Relaxed structures: amorphous Ta66Si26Nb8 oxide

A learned potential made each cell by melting and quenching, and DFT then relaxed it at 0 K.

A cell of the glass, with its volume free (Nb2O71Si8Ta20), relaxed in r2SCAN+rVV10:
101
Lattice="11.2268 0 0 0 11.2268 0 0 0 11.2268" pbc="T T T"
O 1.095 5.04 0.09
O 7.935 5.123 0.271
O 1.056 7.791 0.294
O 3.231 3.258 0.436
O 9.721 3.033 0.527
O 5.902 0.32 0.632
Si 7.899 8.529 0.759
O 3.497 9.413 0.816
O 8.868 9.866 0.824
Ta 11.03 1.281 0.886
O 3.156 6.661 1.116
O 0.98 10.98 1.155
O 6.466 9.052 1.297
O 5.814 6.158 1.423
O 1.044 2.471 1.537
Nb 9.088 4.458 1.612
Nb 1.428 6.065 1.598
O 8.589 7.511 1.813
O 10.4 5.77 1.882
Si 6.235 10.561 1.86
O 3.342 0.972 1.978
Ta 2.615 10.522 1.999
O 9.872 0.704 2.241
Ta 2.819 2.891 2.248
Si 9.064 10.539 2.302
O 4.712 3.436 2.532
O 2.122 4.657 2.695
O 7.573 10.964 2.75
Ta 5.749 4.946 2.789
O 7.541 4.447 2.859
O 0.745 7.33 2.91
Ta 10.08 7.539 3.025
O 5.189 10.402 3.104
O 9.867 3.412 3.172
O 9.903 9.442 3.159
O 2.364 9.747 3.677
O 2.344 2.118 4.088
O 4.994 5.474 4.423
O 9.213 6.859 4.476
Si 5.79 10.013 4.633
O 6.976 8.866 4.751
Ta 9.458 2.886 4.909
O 7.683 2.384 5.06
O 4.502 9.26 5.231
O 3.063 6.85 5.297
O 0.785 8.281 5.322
Ta 2.691 8.668 5.299
O 6.197 0.132 5.414
O 10.335 1.388 5.458
O 4.683 2.426 5.698
Si 3.902 5.518 5.654
O 2.873 4.28 5.761
Ta 2.733 2.381 5.869
Ta 8.096 7.798 5.92
O 9.565 9.049 5.907
O 9.833 4.231 6.14
O 7.083 6.183 6.187
Ta 6.316 1.861 6.334
O 0.428 10.626 6.279
Si 11.1 9.101 6.364
O 1.088 2.281 6.826
O 3.2 0.739 6.944
O 4.72 5.602 7.041
O 6.573 3.681 7.135
O 2.741 9.249 7.083
O 9.41 6.777 7.183
Ta 11.057 0.88 7.326
Si 6.303 5.265 7.286
O 0.842 5.219 7.55
O 7.579 8.619 7.6
Ta 10.146 5.243 7.767
O 0.206 8.509 7.838
O 6.386 1.015 7.989
O 9.555 1.947 7.96
O 9.645 10.687 8.032
Ta 2.834 10.701 8.316
O 1.184 0.37 8.66
O 6.675 5.847 8.772
O 8.875 4.366 8.917
Ta 8.605 9.482 8.924
O 3.007 3.901 9.169
O 4.404 10.885 9.342
O 0 3.525 9.408
Ta 1.353 4.834 9.371
O 10.894 6.25 9.463
O 2.264 6.676 9.544
Ta 9.297 2.664 9.687
Ta 0.446 7.983 9.662
O 2.174 9.202 9.672
O 7.333 10.456 9.812
Ta 6.044 0.726 9.912
O 4.86 2.194 9.936
O 10.028 8.814 10.04
O 7.615 1.959 10.146
Si 4.083 3.522 10.329
O 10.436 1.091 10.375
O 4.941 7.447 10.36
O 5.163 4.681 10.58
Ta 6.399 6.129 10.608
O 7.65 7.769 10.578
Ta 3.194 7.871 10.836

A cell of the glass, with its volume free (Nb3O69Si7Ta19), relaxed in r2SCAN+rVV10:
98
Lattice="11.1412 0 0 0 11.1412 0 0 0 11.1412" pbc="T T T"
Si 10.937 7.673 0.031
O 1.25 0.485 0.139
Si 0.981 3.733 0.144
O 10.129 9.079 0.288
O 2.17 4.8 0.377
O 7.446 9.256 0.626
Ta 2.901 8.756 0.703
O 4.953 1.023 0.813
O 8.298 0.436 1.055
O 3.464 7.015 1.12
Ta 6.403 7.65 1.095
O 4.701 4.764 1.192
Ta 6.262 10.788 1.212
O 5.111 9.254 1.317
O 0.699 2.807 1.446
O 6.976 3.739 1.37
Si 3.245 5.412 1.426
O 10.819 6.725 1.354
O 8.097 6.95 1.471
Si 0.914 1.193 1.56
O 2.266 9.668 2.144
O 10.682 0.609 2.277
O 2.174 0.997 2.571
O 8.886 4.704 2.621
Ta 9.511 6.472 2.736
O 5.712 7.14 2.751
Ta 8.869 0.527 2.914
O 2.65 5.232 2.906
O 6.915 11.068 2.952
Ta 7.341 3.743 3.308
O 8.537 2.189 3.542
O 5.779 2.588 3.501
O 10.431 8.171 3.505
O 4.191 9.8 3.804
Ta 2.528 10.788 3.854
O 8.133 7.276 4.003
O 6.323 5.076 4.204
O 9.201 10.444 4.324
O 10.18 5.758 4.463
O 1.45 6.813 4.642
O 1.434 9.402 4.57
O 4.209 0.864 4.74
Si 4.667 2.436 4.692
O 3.38 3.413 4.678
Ta 6.054 7.105 4.651
Si 0.496 8.095 4.662
O 6.699 8.995 4.709
Ta 2.425 5.096 4.811
O 1.466 0.736 5.087
O 4.272 6.099 5.11
Ta 8.889 8.74 5.057
O 0.843 4.119 5.328
O 8.212 4.09 5.283
Ta 5.143 10.13 5.415
Ta 10.11 4.455 5.805
O 10.557 8.264 5.911
O 10.086 2.531 6.012
O 5.502 3.033 5.996
O 4.898 8.163 5.984
O 6.485 0.081 6.189
O 7.022 6.442 6.177
Ta 6.552 4.548 6.415
Ta 0.447 1.475 6.453
O 3.645 10.292 6.6
O 8.25 9.3 6.72
O 2.51 5.625 6.785
Ta 3.996 6.673 7.053
O 9.994 5.252 7.502
O 10.879 0.324 7.698
O 5.236 5.42 7.687
O 1.501 2.137 7.776
O 7.479 3.734 7.794
Nb 7.298 10.493 7.831
O 7.963 1.126 8.161
O 3.435 8.063 8.234
O 5.699 9.685 8.268
Ta 3.685 9.989 8.509
Si 8.131 2.598 8.784
O 4.432 0.762 8.875
O 1.988 10.774 8.856
O 9.618 3.102 9.081
O 8.452 9.6 9.156
Ta 0.779 0.997 9.394
Nb 9.685 5.108 9.48
O 10.324 6.913 9.881
O 10.145 0.517 10.123
O 7.121 2.647 10.085
O 1.281 2.736 10.065
O 7.985 5.134 10.115
Ta 5.397 1.573 10.192
O 4.85 3.432 10.159
O 6.708 0.098 10.374
O 3.749 9.622 10.422
Ta 8.961 10.362 10.736
O 10.773 4.548 10.9
O 5.935 6.483 10.861
O 1.338 8.156 10.978
Nb 6.156 4.509 11.051

A cell of the glass, with its volume free (Nb2O71Si8Ta20), relaxed in r2SCAN+rVV10:
101
Lattice="11.3243 0 0 0 11.3243 0 0 0 11.3243" pbc="T T T"
O 4.382 7.198 -0.001
O 3.058 1.062 0.242
O 1.356 3.141 0.338
O 1.677 5.716 0.536
Si 4.672 5.733 0.575
O 5.473 2.503 0.679
O 6.249 5.407 0.87
Ta 4.4 8.882 0.995
Ta 6.852 3.622 1.12
O 8.54 7.037 1.213
O 7.673 9.804 1.473
O 4.728 10.707 1.528
Ta 2.137 4.259 1.738
O 3.785 5.289 1.874
O 5.875 8.15 1.965
Ta 3.981 1.045 2.095
O 8.125 2.439 2.077
O 3.173 2.777 2.234
O 3.077 8.348 2.202
Ta 7.661 8.087 2.609
O 6.341 3.839 3.008
O 9.52 8.854 3.026
O 0.952 4.24 3.217
O 2.754 0.317 3.313
O 5.436 1.415 3.332
O 7.798 0.113 3.457
O 7.216 6.343 3.459
O 0.899 7.822 3.556
Ta 7.221 1.935 3.678
Si 2.501 8.037 3.694
O 0.521 10.42 4.221
O 7.164 8.924 4.32
O 3.186 6.768 4.405
Nb 10.766 8.772 4.379
Si 2.07 10.752 4.53
Ta 6.493 5.053 4.577
O 2.887 9.347 4.575
O 4.672 4.344 4.847
O 10.531 2.217 4.859
O 7.625 3.439 5.012
O 9.772 7.167 4.978
Ta 0.532 3.726 5.054
Ta 7.859 10.473 5.114
O 1.985 2.552 5.298
O 9.973 4.554 5.315
O 7.92 1.232 5.523
O 9.528 9.931 5.592
O 1.573 5.18 5.742
O 5.441 6.473 5.699
Ta 3.462 5.474 5.778
Si 9.348 5.939 5.891
O 2.312 0.143 5.974
O 7.712 5.712 6.049
Ta 9.233 2.544 6.18
O 0.583 8.422 6.201
O 4.743 1.301 6.493
O 6.573 10.612 6.568
Ta 2.913 1.766 6.798
O 3.462 3.663 7.048
O 0.078 3.352 7.065
Si 5.823 0.462 7.374
O 9.707 1.09 7.397
O 9.859 6.128 7.405
Nb 6.186 6.72 7.445
O 3.719 6.096 7.562
O 7.796 7.728 7.719
O 9.042 3.562 7.843
Ta 0.786 8.801 7.941
O 2.704 9.369 8.094
O 6.825 1.47 8.18
O 0.245 10.599 8.21
O 5.21 8.083 8.274
Si 10.569 3.635 8.439
O 5.923 5.204 8.428
Si 9.178 7.205 8.412
O 2.24 1.582 8.572
O 10.32 8.328 8.55
O 4.916 11.11 8.572
Ta 3.93 4.532 8.815
Ta 10.404 0.483 9.052
O 1.431 7.333 9.092
Ta 4.233 9.45 9.142
O 4.619 2.713 9.235
O 2.128 4.65 9.304
O 10.95 2.343 9.408
O 10.85 4.85 9.448
O 8.701 6.489 9.804
Ta 6.271 2.08 9.919
O 8.904 11.27 9.966
Ta 0.851 5.964 10.203
Ta 1.706 1.692 10.477
O 0.452 0.371 10.612
O 7.518 3.297 10.609
O 5.915 9.285 10.595
O 4.294 4.771 10.665
O 8.852 8.819 10.665
O 6.536 0.51 10.832
O 3.341 9.537 10.777
Ta 7.543 10.143 11.024
O 10.832 6.997 11.134
Si 9.249 7.309 11.116

A cell of the glass, with its volume free (Nb2O71Si8Ta20), relaxed in r2SCAN+rVV10:
101
Lattice="11.5927 0 0 0 11.5927 0 0 0 11.5927" pbc="T T T"
O 0.708 8.248 0.005
O 5.891 3.131 0.07
O 6.133 9.966 0.126
O 8.98 8.408 0.153
O 10.333 10.828 0.361
Ta 7.032 1.728 0.472
Ta 4.096 3.661 0.507
O 3.033 11.039 0.539
Ta 10.596 1.135 0.577
O 10.934 3.2 0.78
Ta 0.466 4.623 0.771
O 7.484 6.22 0.783
O 2.158 4.092 1.123
Si 9.527 9.621 1.096
O 3.732 1.982 1.325
O 0.868 1.1 1.351
O 6.219 0.421 1.506
O 5.034 4.832 1.747
Ta 0.58 7.925 1.946
Ta 2.5 0.645 1.957
O 7.691 2.65 2.019
O 0.163 6.106 1.975
O 2.443 8.137 2.029
O 4.503 9.625 2.028
O 8.356 10.329 1.96
O 10.599 8.942 2.103
Ta 6.167 6.293 2.234
Ta 6.476 10.087 2.224
O 6.745 8.239 2.3
O 9.983 1.314 2.401
Si 3.761 8.459 2.898
O 4.582 7.097 2.986
O 1.94 10.794 3.21
Nb 8.927 2.455 3.46
O 9.425 4.235 3.6
O 2.725 1.635 3.651
O 7.006 5.623 3.674
O 0.723 8.339 3.905
O 6.078 10.414 4.147
O 7.489 1.009 4.345
O 3.52 9.016 4.429
Nb 1.132 9.956 4.709
O 7.361 3.37 4.82
O 10.999 10.68 4.855
O 4.975 1.936 5
O 10.036 1.925 4.981
O 8.703 6.965 5.035
Ta 8.35 5.109 5.083
Si 6.525 2.075 5.252
O 8.357 9.448 5.306
Ta 3.12 1.389 5.45
O 1.243 0.706 5.623
O 6.125 8.076 5.557
Ta 7.599 11.117 5.685
Si 7.768 8.028 5.829
Ta 4.876 9.512 5.792
Ta 10.905 0.627 6.031
O 3.715 11.257 6.169
O 9.745 4.493 6.269
O 1.555 9.696 6.527
O 9.124 0.019 6.59
O 2.812 2.811 6.589
O 7.185 5.339 6.609
O 6.929 1.537 6.737
O 6.248 10.507 6.799
O 3.918 8.964 7.309
O 11.102 2.459 7.388
O 7.904 7.727 7.409
Si 10.014 3.678 7.628
O 11.376 0.026 7.812
O 5.016 2.64 8.043
Ta 2.643 10.288 8.067
O 8.731 2.885 8.182
O 2.337 0.571 8.442
O 3.538 5.203 8.418
Ta 7.068 6.227 8.353
Ta 6.86 2.559 8.528
Ta 3.31 3.386 8.472
O 10.388 4.82 8.75
Ta 0.631 1.442 8.757
O 1.44 3.151 8.848
O 5.446 7.026 8.764
O 6.783 4.424 9.05
O 1.284 9.599 9.259
O 11.179 7.356 9.387
O 2.126 7.267 9.478
O 3.976 10.316 9.527
Ta 3.854 6.632 9.777
Si 10.875 5.836 9.89
O 8.056 6.794 9.855
O 6.839 1.453 9.982
Si 0.88 8.185 9.971
O 3.591 3.041 10.323
O 11.502 1.302 10.426
O 0.635 5.216 10.588
O 3.955 5.425 11.097
O 4.093 8.053 11.13
O 9.932 5.924 11.253
Ta 4.344 9.883 11.333
Si 8.57 6.874 11.384
O 8.874 1.548 11.539

A cell of the glass, with its volume free (Nb3O71Si8Ta19), relaxed in r2SCAN+rVV10:
101
Lattice="11.1743 0 0 0 11.1743 0 0 0 11.1743" pbc="T T T"
Ta 6.708 4.66 0.109
O 8.51 5.186 0.137
Ta 0.346 2.614 0.365
O 2.15 3.293 0.358
Ta 2.932 7.828 0.46
O 10.219 9.71 0.636
O 11.152 4.79 0.709
O 4.815 4.358 0.806
O 5.721 1.014 0.947
O 2.282 5.956 1.088
O 6.392 6.293 1.141
Ta 6.288 8.092 1.384
O 4.405 8.494 1.448
O 1.631 10.25 1.398
O 10.179 7.232 1.739
O 8.035 8.836 1.716
Si 9.642 8.782 1.826
O 6.988 3.719 2.048
Ta 0.53 6.109 1.988
O 0.166 2.098 2.137
O 1.617 7.864 2.335
Ta 6.143 1.822 2.589
O 7.99 1.258 2.877
O 4.557 2.619 3.227
O 10.368 9.379 3.167
Ta 1.519 9.7 3.213
O 6.083 7.949 3.255
O 0.486 5.103 3.499
Si 0.71 1.824 3.643
Si 7.514 4.228 3.569
O 9.115 4.408 3.574
O 0.827 0.216 3.845
O 2.153 2.491 3.803
O 5.849 0.402 3.863
O 3.239 9.937 3.936
O 6.873 5.594 4.144
O 6.949 2.923 4.41
Si 3.582 2.448 4.513
O 10.939 2.655 4.638
O 8.466 7.917 4.705
Ta 7.684 0.996 4.76
O 8.436 10.477 4.759
Ta 6.68 7.366 4.9
O 0.629 8.682 4.973
Ta 10.398 4.463 5.056
Ta 9.833 9.253 5.169
O 3.76 1.063 5.361
O 2.265 6.738 5.422
O 5.876 9.183 5.44
O 10.744 6.328 5.478
O 4.9 6.686 5.535
Ta 4.475 10.442 5.482
O 3.78 3.657 5.567
Si 0.827 7.275 5.856
O 8.979 1.692 5.967
O 8.658 4.419 6.073
O 10.526 10.746 6.215
O 6.443 0.6 6.276
O 3.306 9.179 6.375
Ta 3.663 7.311 6.671
O 0.113 4.113 6.784
O 9.673 8.376 6.861
Si 9.886 0.815 7.012
O 7.091 6.535 6.969
O 5.835 3.777 7.382
Ta 7.444 4.757 7.42
Nb 3.81 3.919 7.463
O 0.878 7.572 7.46
O 3.195 5.606 7.587
O 2.253 2.795 7.668
O 4.724 10.755 7.659
O 11.005 1.671 7.769
Si 0.653 3.066 7.893
O 7.08 9.173 7.935
Ta 6.886 10.966 7.943
O 8.702 0.299 8.03
O 4.9 7.635 8.159
Nb 10.38 7.869 8.542
O 8.756 4.342 8.726
Nb 6.635 7.528 8.958
O 8.584 7.369 9.061
O 1.815 10.691 9.169
Ta 3.617 10.749 9.248
O 10.62 9.527 9.297
O 0.424 3.641 9.416
O 3.932 3.9 9.42
O 6.488 5.586 9.553
O 10.873 6.297 9.59
O 6.463 0.379 9.681
O 4.123 1.226 10.094
Ta 9.958 4.719 10.152
O 3.805 9.342 10.362
O 6.427 2.906 10.477
O 3.682 6.57 10.456
Si 5.669 1.476 10.578
O 6.401 8.367 10.587
O 1.382 8.395 10.725
O 0.498 0.898 10.825
Ta 0.563 10.168 10.785
O 9.766 2.911 10.948
Ta 3.333 4.674 11.003

A cell of the glass, with its volume free (Nb2O71Si8Ta20), relaxed in r2SCAN+rVV10:
101
Lattice="11.1944 0 0 0 11.1944 0 0 0 11.1944" pbc="T T T"
Si 9.442 8.978 0.058
O 1.476 6.888 0.208
Ta 10.445 4.375 0.341
O 7.275 5.309 0.455
O 4.408 0.085 0.72
O 8.93 3.403 0.658
Si 1.157 8.469 0.709
O 10.869 9.171 0.813
O 8.564 7.968 0.947
Ta 6.791 7.072 1.042
O 5.764 8.787 1.015
O 3.141 2.355 1.292
O 1.043 3.774 1.434
O 2.436 9.248 1.419
O 5.87 2.94 1.488
O 5.115 6.238 1.592
O 10.165 5.697 1.749
Ta 4.909 1.438 1.971
O 0.86 7.785 2.477
O 6.238 0.506 2.909
Nb 2.228 3.22 2.928
O 3.357 4.746 2.898
O 7.233 7.155 2.921
Si 4.361 6.029 2.997
O 0.88 1.755 3.115
Nb 10.51 6.929 3.101
O 3.548 7.399 3.328
Ta 2.455 8.948 3.354
O 9.337 0.283 3.584
O 3.825 1.798 3.561
O 0.941 10.241 3.721
O 3.721 10.286 3.762
O 7.774 2.528 3.993
Ta 11.121 0.52 4.145
O 8.103 5.144 4.157
O 5.44 5.763 4.204
O 9.556 8.162 4.18
Si 6.971 6.315 4.279
Ta 7.581 0.624 4.402
O 11.135 5.883 4.396
O 1.628 3.706 4.631
Si 8.43 3.718 4.849
O 7.531 9.909 4.997
O 10.034 3.593 5.091
O 1.775 8.312 5.076
Ta 4.119 0.374 5.168
O 5.834 0.82 5.461
O 7.292 7.15 5.642
Ta 8.664 8.666 5.797
O 11.146 0.907 5.941
Ta 0.421 4.542 5.871
O 3.105 1.685 6.023
O 8.344 1.063 6.083
O 7.742 3.803 6.361
O 1.598 5.926 6.377
O 9.692 10.061 6.528
O 3.876 10.183 6.487
O 10.521 7.608 6.731
Ta 1.269 7.806 6.773
O 1.174 3.4 7.253
Ta 9.626 0.589 7.434
O 10.323 5.108 7.355
O 1.207 9.548 7.584
Ta 2.694 2.499 7.703
O 8.339 8.169 7.747
O 4.278 3.555 7.766
O 5.549 8.614 7.788
Si 4.061 9.243 7.798
O 9.9 2.465 7.861
Ta 8.789 3.959 7.896
O 3.065 7.888 7.858
O 5.595 5.727 8.174
O 2.242 0.778 8.259
O 8.265 5.872 8.441
Ta 6.726 7.23 8.381
Ta 9.969 6.892 8.531
O 8.199 0.342 8.693
O 0.791 6.942 8.672
Si 4.675 4.622 8.927
O 10.806 11.179 8.924
O 3.73 10.088 9.157
Ta 1.337 10.603 9.172
O 7.796 3.446 9.36
O 3.316 5.417 9.432
O 2.726 2.817 9.694
Ta 2.476 7.058 9.775
O 9.816 8.227 9.843
O 6.278 10.354 10.026
O 10.187 5.468 10.061
Si 7.627 0.094 10.19
O 5.401 3.929 10.184
O 6.72 7.464 10.168
O 1.506 8.985 10.277
O 0.069 2.955 10.491
O 3.961 7.941 10.474
O 1.547 0.491 10.882
Ta 4.782 9.705 10.936
O 7.174 1.437 10.964
O 8.71 10.398 11.026
Ta 1.726 2.304 11.125
Ta 7.021 3.446 11.148
